Relaxed structures from a DFT study of B on Si's site at the perfect screw dislocation in Si (Fd-3m)

They can include metastable forms and reference structures, such as a clean host or a free molecule. Learned potentials proposed many of the starting structures, and made any amorphous part.

The defect in the dipole's cell (BSi575, charge -1), relaxed in r2SCAN:
576
Lattice="20.3435 -18.8596 1.9249 19.8426 18.8596 -1.9245 0 0 15.3992" pbc="T T T"
Si 28.897 9.814 -0.955
Si 13.28 8.965 -0.688
Si 26.66 9.075 -0.732
Si 13.277 6.609 -0.625
Si 15.501 9.773 -0.55
Si 24.412 13.013 -0.573
Si 17.763 5.875 -0.459
Si 24.439 5.927 -0.53
Si 19.973 9.041 -0.491
Si 22.195 9.847 -0.533
Si 15.502 12.132 -0.518
Si 22.189 12.206 -0.482
Si 19.981 6.683 -0.448
Si 17.721 12.937 -0.443
Si 17.791 3.52 -0.319
Si 17.701 15.293 -0.312
Si 19.911 16.112 -0.291
Si 13.571 -0.457 0.049
Si 15.737 0.358 -0.029
Si 39.062 0.398 0.008
Si 19.85 18.465 -0.046
Si 5.594 0.447 0.08
Si 28.779 0.526 0.286
Si 24.627 -3.534 0.396
Si 13.508 -2.816 0.359
Si 5.481 2.792 0.356
Si 34.532 3.478 0.386
Si 26.849 -2.712 0.538
Si 32.313 2.651 0.509
Si 11.322 -3.704 0.643
Si 7.714 3.512 0.607
Si 11.312 -6.023 0.718
Si 7.704 5.887 0.702
Si 29.138 -6.672 0.839
Si 30.018 6.669 0.846
Si 30.03 9.029 0.921
Si 9.059 -6.686 1.043
Si 9.92 6.653 1.05
Si 9.917 9.017 0.971
Si 31.354 -5.903 1.186
Si 27.752 3.684 1.246
Si 27.766 6.004 1.171
Si 12.155 9.76 1.193
Si 25.549 9.851 1.242
Si 31.349 -3.528 1.282
Si 14.408 5.843 1.347
Si 25.546 12.217 1.302
Si 6.763 -2.662 1.379
Si 12.203 2.677 1.35
Si 16.631 6.645 1.441
Si 23.324 6.708 1.407
Si 16.624 9.003 1.392
Si 23.32 9.066 1.375
Si 18.846 9.808 1.434
Si 14.377 12.913 1.395
Si 4.543 -3.482 1.5
Si 33.581 -2.802 1.532
Si 25.567 2.792 1.53
Si 14.425 3.484 1.493
Si 21.104 5.903 1.484
Si 18.838 12.164 1.477
Si 21.056 12.972 1.466
Si 10.286 -0.55 1.603
Si 18.916 2.733 1.64
Si 21.127 3.546 1.617
Si 21.027 15.327 1.606
Si 33.475 -0.457 1.809
Si 25.498 0.433 1.841
Si 23.335 -0.387 1.917
Si 2.192 0.438 1.901
Si 12.406 0.352 1.883
Si 18.989 0.382 1.905
Si 35.699 0.364 1.91
Si 16.784 -0.44 1.954
Si 6.674 -0.336 2.027
Si 19.16 -16.109 2.175
Si 21.357 -15.26 2.184
Si 19.232 -9.145 2.159
Si 21.277 -3.552 2.207
Si 16.838 -2.794 2.183
Si 21.318 -12.894 2.285
Si 19.106 -6.773 2.311
Si 21.299 -5.905 2.336
Si 14.624 -3.596 2.289
Si 23.484 -2.73 2.254
Si 35.66 2.708 2.262
Si 4.356 3.584 2.282
Si 16.892 -12.209 2.359
Si 23.548 -12.136 2.407
Si 16.958 -9.852 2.393
Si 23.496 -9.78 2.385
Si 14.641 -5.951 2.416
Si 14.671 -13.019 2.46
Si 25.776 -6.637 2.508
Si 10.156 -2.775 2.511
Si 12.424 -9.094 2.621
Si 25.733 -8.99 2.559
Si 12.425 -6.745 2.629
Si 28.033 -3.502 2.583
Si 31.158 3.482 2.555
Si 28.014 -5.87 2.701
Si 8.811 2.869 2.654
Si 31.159 5.848 2.694
Si 28.801 0.56 2.808
Si 8.71 0.563 2.93
Si 28.899 9.828 2.901
Si 7.937 -5.867 3.036
Si 11.055 5.85 3.043
Si 32.505 -6.749 3.11
Si 28.909 2.866 3.084
Si 26.667 9.074 3.146
Si 7.947 -3.497 3.154
Si 30.242 -2.775 3.227
Si 11.06 3.483 3.183
Si 13.281 6.634 3.232
Si 26.664 6.716 3.158
Si 13.273 8.997 3.168
Si 24.44 5.931 3.329
Si 15.501 9.781 3.301
Si 22.193 9.84 3.315
Si 15.495 12.138 3.332
Si 24.409 13.005 3.266
Si 34.711 -3.59 3.449
Si 17.756 5.868 3.389
Si 19.976 6.677 3.398
Si 19.97 9.035 3.357
Si 22.187 12.198 3.365
Si 17.715 12.943 3.41
Si 3.392 -2.708 3.481
Si 15.565 2.694 3.475
Si 17.78 3.511 3.527
Si 24.455 3.576 3.455
Si 17.692 15.3 3.542
Si 36.923 -2.782 3.553
Si 22.245 2.764 3.563
Si 19.904 16.113 3.565
Si 26.767 -0.343 3.712
Si 3.237 -0.364 3.816
Si 36.874 -0.428 3.783
Si 15.609 0.35 3.829
Si 22.29 0.412 3.83
Si 39.081 0.391 3.834
Si 19.83 18.463 3.83
Si 13.383 -0.463 3.93
Si 20.101 -0.41 3.858
Si 5.405 0.442 3.898
Si 32.497 0.355 3.857
Si 22.483 -16.065 4.085
Si 18.034 -15.335 4.136
Si 17.961 -3.6 4.115
Si 20.163 -2.763 4.101
Si 30.378 -0.551 4.136
Si 20.207 -9.812 4.235
Si 17.993 -5.963 4.23
Si 24.632 -3.493 4.241
Si 13.495 -2.808 4.207
Si 5.468 2.8 4.207
Si 34.522 3.489 4.25
Si 18.014 -12.978 4.267
Si 24.679 -12.923 4.328
Si 20.236 -12.168 4.256
Si 15.802 -9.091 4.335
Si 22.434 -9.03 4.337
Si 15.767 -6.737 4.327
Si 22.43 -6.669 4.289
Si 13.548 -12.242 4.43
Si 24.651 -5.857 4.391
Si 26.851 -2.669 4.361
Si 32.3 2.681 4.39
Si 26.901 -12.147 4.504
Si 13.571 -9.888 4.488
Si 26.883 -9.792 4.504
Si 11.262 -3.529 4.457
Si 7.654 3.688 4.493
Si 11.272 -5.904 4.553
Si 7.664 6.008 4.567
Si 29.139 -6.687 4.691
Si 30.025 6.652 4.686
Si 29.119 -9.045 4.759
Si 9.917 9.027 4.819
Si 30.035 9.015 4.76
Si 9.055 -6.668 4.901
Si 9.917 6.668 4.894
Si 31.393 -6.024 5.019
Si 27.808 5.885 5.034
Si 31.409 -3.704 5.094
Si 27.813 3.51 5.131
Si 12.149 9.776 5.068
Si 25.536 9.874 5.09
Si 6.773 -2.694 5.199
Si 12.213 2.647 5.228
Si 14.407 5.83 5.195
Si 16.623 9 5.24
Si 23.316 9.068 5.226
Si 25.533 12.229 5.154
Si 4.548 -3.495 5.338
Si 14.434 3.466 5.347
Si 21.097 5.906 5.333
Si 16.63 6.64 5.291
Si 23.316 6.71 5.257
Si 18.847 9.807 5.283
Si 18.841 12.165 5.323
Si 14.378 12.914 5.254
Si 21.062 12.975 5.314
Si 33.594 -2.812 5.38
Si 25.581 2.786 5.381
Si 8.69 0.533 5.453
Si 18.907 2.732 5.485
Si 21.118 3.55 5.463
Si 21.038 15.333 5.452
Si 33.663 -0.453 5.69
Si 6.569 -0.369 5.732
Si 18.969 0.379 5.73
Si 25.688 0.44 5.659
Si 16.783 -0.45 5.754
Si 23.463 -0.377 5.76
Si 2.194 0.422 5.805
Si 35.828 0.363 5.768
Si 12.303 0.321 5.877
Si 19.165 -16.118 6.022
Si 21.376 -15.304 6.045
Si 16.834 -2.805 6.017
Si 14.62 -3.603 6.132
Si 21.288 -3.538 6.062
Si 23.503 -2.72 6.113
Si 35.677 2.704 6.106
Si 4.355 3.578 6.14
Si 21.348 -12.949 6.175
Si 16.891 -12.21 6.22
Si 19.111 -9.059 6.201
Si 19.094 -6.705 6.186
Si 21.313 -5.895 6.196
Si 14.668 -13.013 6.322
Si 23.57 -12.152 6.256
Si 16.888 -9.853 6.269
Si 23.556 -9.796 6.282
Si 14.641 -5.957 6.256
Si 12.428 -9.094 6.435
Si 25.783 -9.018 6.419
Si 12.417 -6.737 6.429
Si 25.78 -6.655 6.355
Si 28.005 -3.503 6.406
Si 8.818 2.757 6.361
Si 31.126 3.482 6.435
Si 28.004 -5.87 6.545
Si 10.167 -2.884 6.504
Si 31.141 5.852 6.553
Si 30.359 -0.579 6.658
Si 28.905 9.813 6.744
Si 10.267 -0.578 6.78
Si 7.922 -5.863 6.894
Si 30.254 -2.886 6.934
Si 11.038 5.847 6.886
Si 32.498 -6.728 7.007
Si 7.918 -3.497 7.033
Si 11.027 3.478 7.005
Si 26.656 6.726 6.959
Si 13.275 8.966 7.012
Si 26.666 9.076 6.967
Si 28.917 2.757 7.078
Si 13.276 6.609 7.075
Si 24.413 13.012 7.126
Si 17.762 5.874 7.241
Si 24.44 5.927 7.17
Si 19.973 9.04 7.209
Si 15.497 9.773 7.15
Si 22.195 9.846 7.167
Si 15.501 12.132 7.182
Si 22.189 12.205 7.217
Si 34.707 -3.591 7.305
Si 3.412 -2.712 7.328
Si 15.583 2.696 7.334
Si 24.451 3.571 7.299
Si 19.981 6.682 7.251
Si 17.72 12.936 7.258
Si 36.917 -2.781 7.415
Si 22.239 2.765 7.403
Si 17.791 3.519 7.381
Si 17.7 15.292 7.389
Si 19.911 16.111 7.411
Si 32.394 0.323 7.562
Si 22.288 0.411 7.635
Si 13.572 -0.459 7.748
Si 3.366 -0.365 7.684
Si 20.082 -0.409 7.685
Si 26.665 -0.373 7.707
Si 36.873 -0.43 7.683
Si 15.74 0.351 7.67
Si 39.061 0.392 7.71
Si 19.85 18.465 7.658
Si 5.594 0.445 7.781
Si 22.485 -16.084 7.961
Si 18.044 -15.334 7.983
Si 17.946 -3.576 7.972
Si 20.156 -2.76 7.95
Si 28.784 0.532 7.987
Si 18.015 -12.98 8.123
Si 20.234 -12.175 8.113
Si 22.434 -6.667 8.148
Si 17.973 -5.932 8.106
Si 24.642 -3.508 8.096
Si 13.511 -2.818 8.058
Si 5.481 2.789 8.06
Si 34.529 3.473 8.089
Si 24.685 -12.926 8.194
Si 20.218 -9.821 8.155
Si 15.765 -9.086 8.215
Si 22.441 -9.023 8.197
Si 15.752 -6.729 8.183
Si 24.656 -5.866 8.241
Si 26.863 -2.697 8.239
Si 32.31 2.649 8.211
Si 13.532 -12.23 8.287
Si 13.536 -9.866 8.348
Si 11.324 -3.705 8.342
Si 7.713 3.512 8.308
Si 26.901 -12.128 8.404
Si 26.9 -9.777 8.397
Si 11.315 -6.025 8.417
Si 7.704 5.887 8.405
Si 29.139 -6.671 8.539
Si 30.02 6.671 8.546
Si 29.136 -9.036 8.618
Si 30.037 9.03 8.623
Si 9.061 -6.687 8.743
Si 9.912 9.017 8.676
Si 9.92 6.652 8.751
Si 31.355 -5.902 8.886
Si 27.753 3.686 8.946
Si 27.767 6.006 8.871
Si 12.151 9.76 8.895
Si 25.55 9.85 8.94
Si 31.35 -3.527 8.982
Si 12.203 2.676 9.05
Si 14.408 5.842 9.046
Si 25.547 12.216 9.001
Si 6.764 -2.663 9.079
Si 16.63 6.645 9.14
Si 23.324 6.708 9.106
Si 16.622 9.002 9.091
Si 23.321 9.066 9.074
Si 18.844 9.807 9.133
Si 14.377 12.914 9.095
Si 4.544 -3.483 9.201
Si 33.582 -2.801 9.232
Si 25.567 2.794 9.23
Si 14.425 3.482 9.191
Si 21.104 5.902 9.183
Si 18.837 12.164 9.177
Si 21.056 12.971 9.166
Si 10.286 -0.551 9.302
Si 18.916 2.732 9.339
Si 21.127 3.545 9.317
Si 21.027 15.326 9.306
Si 33.475 -0.456 9.509
Si 25.499 0.434 9.541
Si 23.335 -0.385 9.618
Si 2.192 0.437 9.613
Si 12.406 0.35 9.582
Si 18.989 0.38 9.605
Si 35.699 0.364 9.611
Si 16.786 -0.446 9.657
Si 6.674 -0.337 9.727
Si 19.157 -16.115 9.882
Si 21.368 -15.296 9.903
Si 21.278 -3.548 9.91
Si 16.842 -2.803 9.893
Si 21.343 -12.942 10.038
Si 19.089 -6.711 10.043
Si 14.625 -3.596 9.991
Si 23.487 -2.728 9.956
Si 35.66 2.709 9.965
Si 4.356 3.582 9.986
Si 16.889 -12.218 10.077
Si 23.563 -12.146 10.108
Si 16.885 -9.86 10.128
Si 23.555 -9.788 10.144
Si 19.109 -9.065 10.111
Si 14.643 -5.951 10.123
Si 21.307 -5.902 10.053
Si 14.665 -13.023 10.164
Si 25.784 -6.63 10.216
Si 10.158 -2.776 10.21
Si 12.435 -9.093 10.33
Si 25.775 -8.986 10.279
Si 12.426 -6.745 10.33
Si 28.038 -3.497 10.285
Si 31.157 3.483 10.257
Si 28.022 -5.866 10.403
Si 8.811 2.869 10.355
Si 31.159 5.849 10.395
Si 28.803 0.561 10.509
Si 8.71 0.562 10.63
Si 28.899 9.827 10.601
Si 7.938 -5.868 10.735
Si 11.055 5.849 10.744
Si 32.504 -6.748 10.81
Si 28.909 2.867 10.785
Si 26.667 9.074 10.845
Si 7.948 -3.498 10.853
Si 30.246 -2.772 10.928
Si 11.06 3.482 10.882
Si 13.281 6.633 10.931
Si 26.664 6.716 10.857
Si 13.273 8.997 10.868
Si 24.44 5.931 11.029
Si 15.5 9.781 11
Si 22.193 9.839 11.013
Si 15.495 12.138 11.032
Si 24.41 13.002 10.965
Si 34.711 -3.588 11.15
Si 17.756 5.868 11.088
Si 19.976 6.677 11.097
Si 19.97 9.034 11.056
Si 22.187 12.197 11.064
Si 17.715 12.943 11.109
Si 3.393 -2.712 11.183
Si 15.565 2.693 11.174
Si 17.78 3.51 11.226
Si 24.455 3.576 11.155
Si 17.692 15.3 11.242
Si 36.924 -2.779 11.254
Si 22.245 2.764 11.263
Si 19.904 16.113 11.265
Si 26.768 -0.343 11.413
Si 3.239 -0.37 11.521
Si 36.877 -0.424 11.485
Si 15.609 0.35 11.528
Si 22.29 0.412 11.532
Si 39.082 0.398 11.537
Si 19.831 18.464 11.53
Si 13.383 -0.464 11.63
Si 20.101 -0.41 11.559
Si 5.405 0.441 11.599
Si 32.499 0.358 11.557
Si 22.482 -16.068 11.815
Si 18.033 -15.335 11.842
Si 17.961 -3.6 11.837
Si 20.163 -2.763 11.808
Si 30.38 -0.549 11.837
Si 24.633 -3.493 11.944
Si 13.495 -2.808 11.908
Si 5.468 2.8 11.911
Si 18.014 -12.978 11.985
Si 24.678 -12.926 12.04
Si 20.236 -12.168 11.978
Si 15.768 -6.735 12.036
Si 22.43 -6.669 12.007
Si 17.995 -5.963 11.985
Si 34.523 3.493 11.952
Si 13.547 -12.24 12.137
Si 20.206 -9.814 12.079
Si 15.8 -9.09 12.09
Si 22.435 -9.029 12.06
Si 24.652 -5.856 12.097
Si 26.852 -2.669 12.062
Si 32.302 2.682 12.091
Si 26.901 -12.148 12.208
Si 13.57 -9.887 12.21
Si 26.881 -9.793 12.234
Si 11.262 -3.529 12.157
Si 7.654 3.687 12.194
Si 11.272 -5.904 12.255
Si 7.663 6.006 12.27
Si 29.141 -6.686 12.395
Si 30.023 6.651 12.387
Si 29.119 -9.045 12.472
Si 9.92 9.026 12.524
Si 30.028 9.015 12.464
Si 9.055 -6.668 12.601
Si 9.917 6.667 12.595
Si 31.395 -6.021 12.721
Si 27.806 5.885 12.734
Si 31.412 -3.7 12.796
Si 27.812 3.509 12.831
Si 12.152 9.776 12.77
Si 25.534 9.874 12.789
Si 6.773 -2.694 12.899
Si 12.213 2.647 12.928
Si 14.408 5.83 12.894
Si 16.625 9 12.939
Si 23.314 9.068 12.925
Si 25.532 12.228 12.855
Si 4.55 -3.499 13.038
Si 14.434 3.466 13.046
Si 21.097 5.906 13.032
Si 16.63 6.64 12.99
Si 23.315 6.71 12.957
Si 18.848 9.807 12.981
Si 18.842 12.165 13.022
Si 14.379 12.915 12.954
Si 21.063 12.975 13.013
Si 33.598 -2.805 13.08
Si 25.58 2.784 13.081
Si 8.69 0.533 13.152
Si 18.907 2.734 13.185
Si 21.118 3.551 13.163
Si 21.038 15.332 13.151
Si 6.57 -0.37 13.432
Si 33.67 -0.443 13.39
Si 18.969 0.381 13.43
Si 25.687 0.438 13.36
Si 16.781 -0.443 13.456
Si 23.462 -0.38 13.461
Si 2.192 0.428 13.504
Si 35.836 0.38 13.469
Si 12.303 0.321 13.576
Si 19.169 -16.11 13.73
Si 16.83 -2.794 13.726
Si 21.365 -15.264 13.765
Si 14.619 -3.602 13.834
Si 21.287 -3.544 13.764
Si 23.5 -2.724 13.816
Si 35.697 2.728 13.805
Si 4.352 3.584 13.84
Si 21.32 -12.897 13.933
Si 16.891 -12.201 13.938
Si 19.112 -6.774 13.921
Si 21.304 -5.9 13.913
Si 14.672 -13.01 14.025
Si 23.556 -12.143 13.956
Si 16.953 -9.846 14.002
Si 23.501 -9.79 14.036
Si 14.641 -5.956 13.963
Si 12.419 -9.093 14.145
Si 25.745 -9.02 14.138
Si 12.416 -6.735 14.132
Si 25.775 -6.66 14.061
Si 28.004 -3.505 14.107
Si 8.819 2.756 14.061
Si 31.124 3.481 14.135
Si 19.23 -9.144 14.153
Si 28 -5.872 14.247
Si 10.166 -2.884 14.203
Si 31.139 5.851 14.253
Si 30.36 -0.58 14.359
Si 10.267 -0.578 14.48
Si 7.921 -5.862 14.594
Si 30.252 -2.886 14.635
Si 11.039 5.846 14.586
Si 32.499 -6.727 14.707
Si 7.917 -3.497 14.732
Si 11.028 3.477 14.704
Si 26.655 6.726 14.66
Si 28.915 2.753 14.778
Si 34.708 -3.59 15.005
Si 3.413 -2.713 15.024
Si 15.582 2.701 15.033
Si 24.45 3.571 14.999
Si 36.918 -2.778 15.113
Si 22.238 2.765 15.103
Si 32.395 0.325 15.261
Si 22.287 0.411 15.334
Si 3.367 -0.367 15.377
Si 20.081 -0.408 15.384
Si 26.659 -0.383 15.407
Si 36.874 -0.426 15.381
Si 20.154 -2.758 15.649
Si 22.481 -16.077 15.66
Si 18.064 -15.291 15.683
Si 17.946 -3.578 15.671
Si 18.074 -12.925 15.823
Si 20.23 -11.902 15.822
Si 22.401 -6.741 15.847
Si 17.983 -5.934 15.804
Si 24.675 -12.919 15.894
B 20.221 -9.825 15.855
Si 15.771 -9.094 15.915
Si 22.182 -9.115 15.886
Si 15.76 -6.735 15.883
Si 24.622 -5.901 15.94
Si 13.529 -12.23 15.987
Si 13.538 -9.866 16.049
Si 26.893 -12.127 16.104
Si 26.892 -9.776 16.097
Si 29.131 -9.036 16.318
